Relaxed structures from a DFT study of interstitial H at the (114)[1-10] symmetric tilt grain boundary in C11b MoSi2

They can include metastable forms and reference structures, such as a clean host or a free molecule. Learned potentials proposed many of the starting structures, and made any amorphous part.

A slab (HMo48Si96, net moment 1.3 μB), relaxed in r2SCAN with the first 24 atoms held:
145
Lattice="6.792 -5.9819 0 6.792 5.9819 0 0 0 35.92" pbc="T T F"
Si 2.052 0.13 16.226
Si 6.58 0.13 16.226
Si 11.108 0.13 16.226
Si 6.548 -2.53 16.537
Si 4.284 3.452 16.537
Si 8.812 3.452 16.537
Mo 6.553 -5.111 17.121
Mo 4.289 0.871 17.121
Mo 8.817 0.871 17.121
Si 4.532 -1.551 17.494
Si 9.06 -1.551 17.494
Si 6.796 4.431 17.494
Si 7.612 -3.339 18.455
Si 5.348 2.643 18.455
Si 9.876 2.643 18.455
Mo 2.321 -0.945 18.718
Mo 6.849 -0.945 18.718
Mo 11.377 -0.945 18.718
Si 2.659 1.523 19.21
Si 7.187 1.523 19.21
Si 11.715 1.523 19.21
Si 4.719 -1.729 19.872
Si 9.247 -1.729 19.872
Si 6.983 4.253 19.872
H 3.375 1.178 5.714
Si 4.064 -2.656 6.505
Si 8.445 -2.681 6.5
Si 6.179 3.289 6.509
Mo 2.074 0.948 6.85
Mo 6.588 0.932 6.886
Mo 11.068 0.941 6.875
Si 2.004 -1.562 7.275
Si 6.485 -1.552 7.256
Si 11.013 -1.563 7.261
Si 6.534 -4.246 7.643
Si 4.285 1.727 7.63
Si 8.825 1.755 7.676
Mo 4.318 -0.814 8.29
Mo 8.831 -0.806 8.268
Mo 6.562 5.179 8.256
Si 4.328 -3.391 8.803
Si 8.881 -3.388 8.789
Si 6.604 2.594 8.803
Si 2.058 0.056 9.226
Si 6.577 0.054 9.243
Si 11.101 0.054 9.234
Mo 6.581 -2.51 9.71
Mo 4.315 3.479 9.72
Mo 8.838 3.477 9.717
Si 6.588 -5.052 10.195
Si 4.315 0.932 10.205
Si 8.843 0.924 10.214
Si 4.322 -1.641 10.692
Si 8.842 -1.645 10.688
Si 6.584 4.348 10.682
Mo 2.047 1.774 11.226
Mo 6.58 1.773 11.227
Mo 11.105 1.774 11.225
Si 2.053 -0.784 11.706
Si 6.581 -0.787 11.707
Si 11.109 -0.786 11.705
Si 6.58 -3.362 12.18
Si 4.316 2.621 12.181
Si 8.845 2.623 12.184
Mo 4.316 0.062 12.68
Mo 8.843 0.062 12.68
Mo 13.37 0.063 12.679
Si 4.315 -2.509 13.211
Si 8.842 -2.509 13.21
Si 6.578 3.475 13.21
Si 2.051 0.905 13.678
Si 6.579 0.905 13.68
Si 11.107 0.904 13.679
Mo 2.054 -1.635 14.179
Mo 6.581 -1.635 14.179
Mo 11.109 -1.635 14.179
Si 6.581 -4.227 14.677
Si 4.317 1.755 14.678
Si 8.845 1.755 14.678
Si 4.311 -0.773 15.113
Si 8.839 -0.774 15.114
Si 6.576 5.209 15.112
Mo 4.326 -3.342 15.627
Mo 8.854 -3.342 15.627
Mo 6.59 2.64 15.627
Mo 7.045 -5.198 20.284
Mo 4.781 0.784 20.284
Mo 9.309 0.784 20.284
Si 6.971 -2.632 20.782
Si 4.707 3.35 20.782
Si 9.235 3.35 20.782
Si 2.488 -0.047 21.236
Si 7.016 -0.047 21.236
Si 11.544 -0.047 21.236
Mo 4.738 -3.473 21.735
Mo 9.266 -3.473 21.735
Mo 7.002 2.509 21.735
Si 4.745 -0.902 22.273
Si 9.273 -0.902 22.273
Si 7.009 5.08 22.273
Si 7.003 -4.332 22.713
Si 4.739 1.65 22.713
Si 9.267 1.65 22.713
Mo 2.485 -1.769 23.214
Mo 7.013 -1.769 23.214
Mo 11.541 -1.769 23.214
Si 2.479 0.79 23.738
Si 7.007 0.79 23.738
Si 11.535 0.79 23.738
Si 4.747 -2.625 24.2
Si 9.275 -2.625 24.2
Si 7.011 3.357 24.2
Mo 0.217 -0.057 24.69
Mo 4.745 -0.057 24.69
Mo 9.273 -0.057 24.69
Si 7.012 -3.47 25.229
Si 4.748 2.512 25.229
Si 9.277 2.512 25.229
Si 2.482 -0.901 25.708
Si 7.01 -0.901 25.708
Si 11.538 -0.901 25.708
Mo 2.482 1.649 26.193
Mo 7.01 1.649 26.193
Mo 11.538 1.649 26.193
Si 4.745 -1.772 26.679
Si 9.273 -1.772 26.679
Si 7.009 4.21 26.679
Si 7.031 -5.211 27.121
Si 4.767 0.771 27.121
Si 9.295 0.771 27.121
Mo 7.006 -2.631 27.64
Mo 4.742 3.351 27.64
Mo 9.27 3.351 27.64
Si 2.47 -0.079 28.255
Si 6.998 -0.079 28.255
Si 11.526 -0.079 28.255
Si 4.682 -3.392 28.651
Si 9.21 -3.392 28.651
Si 6.946 2.59 28.651
Mo 4.742 -0.885 29.031
Mo 9.27 -0.885 29.031
Mo 7.006 5.096 29.031
Si 6.707 -4.49 29.423
Si 4.443 1.492 29.423
Si 8.972 1.492 29.423

A slab (HMo48Si96, net moment 1.7 μB), relaxed in r2SCAN with the first 24 atoms held:
145
Lattice="6.792 -5.9819 0 6.792 5.9819 0 0 0 35.92" pbc="T T F"
Si 2.052 0.13 16.226
Si 6.58 0.13 16.226
Si 11.108 0.13 16.226
Si 6.548 -2.53 16.537
Si 4.284 3.452 16.537
Si 8.812 3.452 16.537
Mo 6.553 -5.111 17.121
Mo 4.289 0.871 17.121
Mo 8.817 0.871 17.121
Si 4.532 -1.551 17.494
Si 9.06 -1.551 17.494
Si 6.796 4.431 17.494
Si 7.612 -3.339 18.455
Si 5.348 2.643 18.455
Si 9.876 2.643 18.455
Mo 2.321 -0.945 18.718
Mo 6.849 -0.945 18.718
Mo 11.377 -0.945 18.718
Si 2.659 1.523 19.21
Si 7.187 1.523 19.21
Si 11.715 1.523 19.21
Si 4.719 -1.729 19.872
Si 9.247 -1.729 19.872
Si 6.983 4.253 19.872
H 6.585 -0.449 5.683
Si 4.511 -2.691 6.499
Si 8.625 -2.698 6.499
Si 6.562 3.346 6.468
Mo 2.077 0.92 6.889
Mo 6.581 0.949 6.865
Mo 11.083 0.923 6.89
Si 6.577 -1.5 7.09
Si 2.048 -1.598 7.275
Si 11.11 -1.596 7.275
Si 8.841 1.777 7.648
Si 6.58 -4.262 7.68
Si 4.32 1.776 7.65
Mo 4.335 -0.815 8.256
Mo 8.828 -0.816 8.255
Mo 6.58 5.194 8.299
Si 4.3 -3.387 8.802
Si 8.863 -3.388 8.801
Si 6.581 2.631 8.805
Si 6.582 0.05 9.209
Si 2.054 0.054 9.238
Si 11.108 0.054 9.238
Mo 6.58 -2.504 9.713
Mo 4.314 3.478 9.718
Mo 8.845 3.478 9.717
Si 6.581 -5.053 10.211
Si 4.324 0.924 10.21
Si 8.837 0.924 10.209
Si 4.323 -1.643 10.683
Si 8.839 -1.643 10.682
Si 6.581 4.346 10.698
Mo 2.057 1.771 11.227
Mo 6.581 1.773 11.224
Mo 11.105 1.771 11.226
Si 2.056 -0.786 11.709
Si 6.581 -0.782 11.699
Si 11.105 -0.786 11.709
Si 6.581 -3.355 12.169
Si 4.319 2.621 12.184
Si 8.845 2.621 12.184
Mo 4.316 0.063 12.678
Mo 8.844 0.063 12.678
Mo 13.372 0.063 12.683
Si 4.316 -2.509 13.209
Si 8.842 -2.509 13.209
Si 6.579 3.473 13.211
Si 2.051 0.905 13.68
Si 6.579 0.905 13.677
Si 11.107 0.905 13.68
Mo 2.055 -1.635 14.18
Mo 6.582 -1.634 14.178
Mo 11.11 -1.635 14.18
Si 6.582 -4.225 14.676
Si 4.318 1.754 14.678
Si 8.845 1.754 14.678
Si 4.313 -0.774 15.113
Si 8.839 -0.774 15.113
Si 6.576 5.209 15.114
Mo 4.327 -3.341 15.627
Mo 8.855 -3.341 15.627
Mo 6.591 2.64 15.628
Mo 7.045 -5.198 20.284
Mo 4.781 0.784 20.284
Mo 9.309 0.784 20.284
Si 6.971 -2.632 20.782
Si 4.707 3.35 20.782
Si 9.235 3.35 20.782
Si 2.488 -0.047 21.236
Si 7.016 -0.047 21.236
Si 11.544 -0.047 21.236
Mo 4.738 -3.473 21.735
Mo 9.266 -3.473 21.735
Mo 7.002 2.509 21.735
Si 4.745 -0.902 22.273
Si 9.273 -0.902 22.273
Si 7.009 5.08 22.273
Si 7.003 -4.332 22.713
Si 4.739 1.65 22.713
Si 9.267 1.65 22.713
Mo 2.485 -1.769 23.214
Mo 7.013 -1.769 23.215
Mo 11.541 -1.769 23.215
Si 2.479 0.79 23.738
Si 7.007 0.79 23.738
Si 11.535 0.79 23.738
Si 4.747 -2.625 24.2
Si 9.275 -2.625 24.2
Si 7.011 3.357 24.2
Mo 0.217 -0.057 24.69
Mo 4.745 -0.057 24.69
Mo 9.273 -0.057 24.69
Si 7.012 -3.47 25.229
Si 4.748 2.512 25.229
Si 9.276 2.512 25.229
Si 2.482 -0.901 25.708
Si 7.01 -0.901 25.708
Si 11.538 -0.901 25.708
Mo 2.482 1.649 26.193
Mo 7.01 1.649 26.193
Mo 11.538 1.649 26.193
Si 4.745 -1.771 26.679
Si 9.273 -1.771 26.679
Si 7.009 4.21 26.679
Si 7.031 -5.211 27.121
Si 4.767 0.771 27.121
Si 9.295 0.771 27.121
Mo 7.006 -2.631 27.64
Mo 4.742 3.351 27.64
Mo 9.27 3.351 27.64
Si 2.47 -0.079 28.255
Si 6.998 -0.079 28.255
Si 11.526 -0.079 28.255
Si 4.682 -3.392 28.651
Si 9.21 -3.392 28.651
Si 6.946 2.59 28.651
Mo 4.742 -0.885 29.031
Mo 9.27 -0.885 29.031
Mo 7.006 5.096 29.031
Si 6.707 -4.49 29.423
Si 4.444 1.492 29.423
Si 8.972 1.492 29.423

A slab (HMo48Si96, net moment 1 μB), relaxed in r2SCAN with the first 24 atoms held:
145
Lattice="6.792 -5.9819 0 6.792 5.9819 0 0 0 35.92" pbc="T T F"
Si 2.052 0.13 16.226
Si 6.58 0.13 16.226
Si 11.108 0.13 16.226
Si 6.548 -2.53 16.537
Si 4.284 3.452 16.537
Si 8.812 3.452 16.537
Mo 6.553 -5.111 17.121
Mo 4.289 0.871 17.121
Mo 8.817 0.871 17.121
Si 4.532 -1.551 17.494
Si 9.06 -1.551 17.494
Si 6.796 4.431 17.494
Si 7.612 -3.339 18.455
Si 5.348 2.643 18.455
Si 9.876 2.643 18.455
Mo 2.321 -0.945 18.718
Mo 6.849 -0.945 18.718
Mo 11.377 -0.945 18.718
Si 2.659 1.523 19.21
Si 7.187 1.523 19.21
Si 11.715 1.523 19.21
Si 4.719 -1.729 19.872
Si 9.247 -1.729 19.872
Si 6.983 4.253 19.872
Si 4.021 -2.664 6.495
Si 8.548 -2.664 6.495
Si 6.285 3.318 6.495
Mo 2.046 0.941 6.883
Mo 6.574 0.942 6.883
Mo 11.102 0.941 6.883
Si 1.989 -1.564 7.261
Si 6.516 -1.564 7.262
Si 11.044 -1.564 7.262
Si 6.567 -4.231 7.659
Si 4.303 1.752 7.659
Si 8.831 1.751 7.66
Mo 4.311 -0.801 8.266
Mo 8.839 -0.801 8.267
Mo 6.575 5.181 8.267
Si 4.335 -3.384 8.798
Si 8.863 -3.384 8.798
Si 6.598 2.598 8.798
Si 2.05 0.057 9.235
Si 6.578 0.057 9.235
Si 11.106 0.057 9.235
Mo 6.578 -2.504 9.715
Mo 4.314 3.478 9.715
Mo 8.842 3.478 9.715
Si 6.58 -5.055 10.209
Si 4.316 0.927 10.209
Si 8.844 0.927 10.209
Si 4.318 -1.641 10.687
Si 8.845 -1.641 10.687
Si 6.582 4.341 10.687
Mo 2.05 1.774 11.224
Mo 6.578 1.774 11.224
Mo 11.106 1.774 11.224
Si 2.052 -0.785 11.707
Si 6.58 -0.785 11.707
Si 11.108 -0.785 11.707
Si 6.58 -3.359 12.182
Si 4.316 2.623 12.182
Si 8.844 2.623 12.182
Mo 4.315 0.063 12.678
Mo 8.843 0.063 12.678
Mo 13.371 0.063 12.678
Si 4.314 -2.508 13.21
Si 8.842 -2.508 13.21
Si 6.578 3.474 13.21
Si 2.051 0.905 13.679
Si 6.579 0.905 13.679
Si 11.107 0.905 13.679
Mo 2.054 -1.634 14.178
Mo 6.582 -1.634 14.179
Mo 11.11 -1.634 14.178
Si 6.581 -4.227 14.678
Si 4.317 1.755 14.678
Si 8.845 1.755 14.678
Si 4.311 -0.773 15.113
Si 8.839 -0.773 15.113
Si 6.575 5.209 15.113
Mo 4.326 -3.342 15.626
Mo 8.854 -3.342 15.627
Mo 6.59 2.64 15.626
Mo 7.046 -5.198 20.285
Mo 4.782 0.783 20.285
Mo 9.31 0.784 20.285
Si 6.971 -2.632 20.782
Si 4.707 3.35 20.781
Si 9.236 3.35 20.782
Si 2.489 -0.047 21.236
Si 7.017 -0.047 21.235
Si 11.544 -0.047 21.235
Mo 4.739 -3.473 21.735
Mo 9.266 -3.473 21.735
Mo 7.003 2.508 21.733
Si 4.746 -0.902 22.273
Si 9.274 -0.902 22.273
Si 7.01 5.081 22.274
Si 7.004 -4.332 22.712
Si 4.739 1.651 22.711
Si 9.268 1.651 22.713
Mo 2.487 -1.769 23.214
Mo 7.014 -1.769 23.221
Mo 11.541 -1.769 23.212
Si 2.479 0.789 23.738
Si 7.009 0.791 23.735
Si 11.536 0.789 23.738
Si 4.747 -2.625 24.2
Si 9.277 -2.624 24.201
Si 7.014 3.358 24.195
Mo 0.217 -0.056 24.693
Mo 4.746 -0.058 24.689
Mo 9.273 -0.059 24.693
Si 7.008 -3.48 25.222
Si 4.749 2.512 25.224
Si 9.282 2.515 25.229
Si 2.485 -0.897 25.713
Si 7.01 -0.901 25.709
Si 11.54 -0.905 25.705
Mo 2.474 1.653 26.198
Mo 7.013 1.653 26.178
Mo 11.547 1.65 26.193
Si 4.744 -1.773 26.678
Si 9.272 -1.771 26.684
Si 7.008 4.21 26.673
Si 7.05 -5.211 27.138
Si 4.768 0.772 27.119
Si 9.3 0.779 27.123
Mo 4.736 3.342 27.627
Mo 9.271 3.351 27.635
Mo 7.012 -2.631 27.703
Si 11.515 -0.119 28.226
Si 7.022 -0.013 28.232
Si 2.456 -0.088 28.278
Si 9.229 -3.389 28.648
Si 6.939 2.584 28.645
Si 4.63 -3.421 28.657
Mo 4.795 -0.894 29.018
Mo 9.272 -0.87 29.036
Mo 7 5.068 29.03
H 6.432 -1.796 29.314
Si 6.572 -4.561 29.444
Si 4.397 1.474 29.44
Si 8.968 1.509 29.438

A slab (HMo48Si96, net moment 2.1 μB), relaxed in r2SCAN with the first 24 atoms held:
145
Lattice="6.792 -5.9819 0 6.792 5.9819 0 0 0 35.92" pbc="T T F"
Si 2.052 0.13 16.226
Si 6.58 0.13 16.226
Si 11.108 0.13 16.226
Si 6.548 -2.53 16.537
Si 4.284 3.452 16.537
Si 8.812 3.452 16.537
Mo 6.553 -5.111 17.121
Mo 4.289 0.871 17.121
Mo 8.817 0.871 17.121
Si 4.532 -1.551 17.494
Si 9.06 -1.551 17.494
Si 6.796 4.431 17.494
Si 7.612 -3.339 18.455
Si 5.348 2.643 18.455
Si 9.876 2.643 18.455
Mo 2.321 -0.945 18.718
Mo 6.849 -0.945 18.718
Mo 11.377 -0.945 18.718
Si 2.659 1.523 19.21
Si 7.187 1.523 19.21
Si 11.715 1.523 19.21
Si 4.719 -1.729 19.872
Si 9.247 -1.729 19.872
Si 6.983 4.253 19.872
H 6.58 -2.784 6.388
Si 3.89 -2.673 6.5
Si 9.271 -2.673 6.502
Si 6.582 3.313 6.461
Mo 2.038 0.948 6.878
Mo 11.119 0.949 6.877
Mo 6.578 0.957 6.891
Si 1.979 -1.526 7.245
Si 11.18 -1.525 7.245
Si 6.579 -1.549 7.329
Si 6.578 -4.277 7.7
Si 4.317 1.743 7.67
Si 8.84 1.745 7.668
Mo 4.324 -0.804 8.257
Mo 8.833 -0.803 8.257
Mo 6.579 5.158 8.267
Si 4.37 -3.377 8.784
Si 8.785 -3.377 8.784
Si 6.578 2.605 8.795
Si 2.064 0.067 9.235
Si 11.093 0.068 9.235
Si 6.579 0.067 9.266
Mo 6.578 -2.51 9.726
Mo 4.309 3.483 9.713
Mo 8.847 3.483 9.713
Si 6.578 -5.067 10.23
Si 4.308 0.934 10.208
Si 8.849 0.934 10.208
Si 4.312 -1.636 10.682
Si 8.846 -1.636 10.681
Si 6.579 4.332 10.691
Mo 2.05 1.777 11.22
Mo 6.579 1.773 11.226
Mo 11.109 1.777 11.22
Si 2.052 -0.783 11.707
Si 6.579 -0.786 11.715
Si 11.105 -0.783 11.706
Si 6.58 -3.359 12.189
Si 4.316 2.626 12.18
Si 8.844 2.626 12.18
Mo 4.314 0.065 12.679
Mo 8.842 0.065 12.679
Mo 13.37 0.062 12.68
Si 4.313 -2.505 13.21
Si 8.843 -2.505 13.21
Si 6.578 3.475 13.212
Si 2.05 0.907 13.678
Si 6.578 0.906 13.68
Si 11.105 0.907 13.678
Mo 2.053 -1.633 14.178
Mo 6.581 -1.634 14.178
Mo 11.109 -1.633 14.178
Si 6.581 -4.228 14.68
Si 4.317 1.756 14.678
Si 8.845 1.756 14.678
Si 4.31 -0.773 15.113
Si 8.84 -0.773 15.113
Si 6.575 5.208 15.115
Mo 4.326 -3.341 15.626
Mo 8.854 -3.341 15.625
Mo 6.59 2.641 15.626
Mo 7.045 -5.198 20.284
Mo 4.782 0.784 20.284
Mo 9.309 0.784 20.284
Si 6.971 -2.632 20.782
Si 4.707 3.35 20.782
Si 9.235 3.35 20.782
Si 2.488 -0.047 21.236
Si 7.016 -0.047 21.236
Si 11.544 -0.047 21.236
Mo 4.738 -3.473 21.734
Mo 9.266 -3.473 21.734
Mo 7.002 2.509 21.734
Si 4.746 -0.902 22.273
Si 9.274 -0.902 22.273
Si 7.01 5.08 22.273
Si 7.003 -4.332 22.713
Si 4.739 1.65 22.713
Si 9.267 1.65 22.713
Mo 2.486 -1.769 23.214
Mo 7.014 -1.769 23.214
Mo 11.542 -1.769 23.214
Si 2.48 0.79 23.738
Si 7.008 0.79 23.738
Si 11.536 0.79 23.738
Si 4.748 -2.625 24.2
Si 9.276 -2.625 24.2
Si 7.012 3.357 24.2
Mo 0.217 -0.057 24.69
Mo 4.745 -0.057 24.69
Mo 9.273 -0.057 24.69
Si 7.013 -3.47 25.229
Si 4.749 2.512 25.229
Si 9.277 2.512 25.229
Si 2.482 -0.901 25.708
Si 7.01 -0.901 25.708
Si 11.538 -0.901 25.708
Mo 2.482 1.649 26.192
Mo 7.01 1.649 26.192
Mo 11.538 1.649 26.192
Si 4.745 -1.771 26.679
Si 9.273 -1.771 26.679
Si 7.009 4.21 26.679
Si 7.031 -5.211 27.121
Si 4.767 0.771 27.121
Si 9.295 0.771 27.121
Mo 7.006 -2.631 27.639
Mo 4.742 3.351 27.639
Mo 9.27 3.351 27.639
Si 2.47 -0.079 28.255
Si 6.998 -0.079 28.255
Si 11.526 -0.079 28.255
Si 4.682 -3.392 28.651
Si 9.21 -3.392 28.651
Si 6.946 2.59 28.651
Mo 4.743 -0.885 29.031
Mo 9.27 -0.885 29.031
Mo 7.006 5.097 29.031
Si 6.707 -4.49 29.423
Si 4.443 1.492 29.423
Si 8.972 1.492 29.423

A slab (HMo48Si96, net moment 1.4 μB), relaxed in r2SCAN with the first 24 atoms held:
145
Lattice="6.792 -5.9819 0 6.792 5.9819 0 0 0 35.92" pbc="T T F"
Si 2.052 0.13 16.226
Si 6.58 0.13 16.226
Si 11.108 0.13 16.226
Si 6.548 -2.53 16.537
Si 4.284 3.452 16.537
Si 8.812 3.452 16.537
Mo 6.553 -5.111 17.121
Mo 4.289 0.871 17.121
Mo 8.817 0.871 17.121
Si 4.532 -1.551 17.494
Si 9.06 -1.551 17.494
Si 6.796 4.431 17.494
Si 7.612 -3.339 18.455
Si 5.348 2.643 18.455
Si 9.876 2.643 18.455
Mo 2.321 -0.945 18.718
Mo 6.849 -0.945 18.718
Mo 11.377 -0.945 18.718
Si 2.659 1.523 19.21
Si 7.187 1.523 19.21
Si 11.715 1.523 19.21
Si 4.719 -1.729 19.872
Si 9.247 -1.729 19.872
Si 6.983 4.253 19.872
H 7.522 -4.821 5.707
Si 4.717 -2.696 6.511
Si 9.238 -2.681 6.502
Si 6.833 3.325 6.505
Mo 2.028 0.949 6.851
Mo 6.616 0.941 6.875
Mo 11.095 0.93 6.887
Si 2.097 -1.561 7.273
Si 6.673 -1.562 7.26
Si 11.201 -1.552 7.254
Si 6.608 -4.256 7.632
Si 4.36 1.736 7.642
Si 8.86 1.755 7.676
Mo 4.331 -0.802 8.256
Mo 8.854 -0.806 8.269
Mo 6.576 5.168 8.291
Si 4.287 -3.388 8.803
Si 8.804 -3.388 8.79
Si 6.565 2.591 8.804
Si 2.043 0.056 9.225
Si 6.584 0.053 9.234
Si 11.11 0.054 9.243
Mo 6.577 -2.502 9.719
Mo 4.312 3.472 9.71
Mo 8.846 3.477 9.716
Si 6.579 -5.05 10.205
Si 4.306 0.93 10.195
Si 8.843 0.924 10.214
Si 4.31 -1.634 10.682
Si 8.843 -1.646 10.688
Si 6.572 4.341 10.692
Mo 2.056 1.774 11.226
Mo 6.582 1.773 11.225
Mo 11.107 1.773 11.227
Si 2.049 -0.784 11.706
Si 6.577 -0.786 11.705
Si 11.105 -0.788 11.707
Si 6.58 -3.361 12.181
Si 4.317 2.62 12.18
Si 8.844 2.623 12.184
Mo 4.315 0.063 12.679
Mo 8.842 0.062 12.68
Mo 13.37 0.062 12.68
Si 4.314 -2.507 13.21
Si 8.842 -2.51 13.21
Si 6.578 3.473 13.211
Si 2.049 0.905 13.678
Si 6.577 0.904 13.679
Si 11.105 0.905 13.679
Mo 2.053 -1.635 14.179
Mo 6.582 -1.635 14.179
Mo 11.11 -1.635 14.179
Si 6.581 -4.227 14.678
Si 4.317 1.755 14.677
Si 8.845 1.755 14.678
Si 4.311 -0.773 15.112
Si 8.839 -0.774 15.113
Si 6.575 5.209 15.113
Mo 4.327 -3.341 15.627
Mo 8.855 -3.341 15.628
Mo 6.591 2.64 15.628
Mo 7.045 -5.198 20.284
Mo 4.781 0.784 20.284
Mo 9.309 0.784 20.284
Si 6.971 -2.632 20.782
Si 4.707 3.35 20.782
Si 9.235 3.35 20.782
Si 2.488 -0.047 21.236
Si 7.016 -0.047 21.236
Si 11.544 -0.047 21.236
Mo 4.738 -3.473 21.735
Mo 9.266 -3.473 21.735
Mo 7.002 2.509 21.735
Si 4.745 -0.902 22.273
Si 9.273 -0.902 22.273
Si 7.009 5.08 22.273
Si 7.003 -4.332 22.713
Si 4.739 1.65 22.713
Si 9.267 1.65 22.713
Mo 2.485 -1.769 23.215
Mo 7.013 -1.769 23.215
Mo 11.541 -1.769 23.215
Si 2.479 0.79 23.738
Si 7.007 0.79 23.738
Si 11.536 0.79 23.738
Si 4.747 -2.626 24.2
Si 9.275 -2.626 24.2
Si 7.011 3.356 24.2
Mo 0.217 -0.057 24.69
Mo 4.745 -0.057 24.69
Mo 9.273 -0.057 24.69
Si 7.012 -3.47 25.229
Si 4.748 2.512 25.229
Si 9.277 2.512 25.229
Si 2.482 -0.901 25.708
Si 7.01 -0.901 25.708
Si 11.538 -0.901 25.708
Mo 2.482 1.649 26.193
Mo 7.01 1.649 26.193
Mo 11.538 1.649 26.193
Si 4.745 -1.772 26.679
Si 9.273 -1.772 26.679
Si 7.009 4.21 26.679
Si 7.031 -5.211 27.121
Si 4.767 0.771 27.121
Si 9.295 0.771 27.121
Mo 7.006 -2.631 27.64
Mo 4.742 3.351 27.64
Mo 9.27 3.351 27.64
Si 2.47 -0.079 28.255
Si 6.998 -0.079 28.255
Si 11.526 -0.079 28.255
Si 4.682 -3.392 28.651
Si 9.21 -3.392 28.651
Si 6.946 2.59 28.651
Mo 4.742 -0.886 29.031
Mo 9.27 -0.886 29.031
Mo 7.006 5.096 29.031
Si 6.708 -4.49 29.423
Si 4.444 1.492 29.423
Si 8.971 1.492 29.423
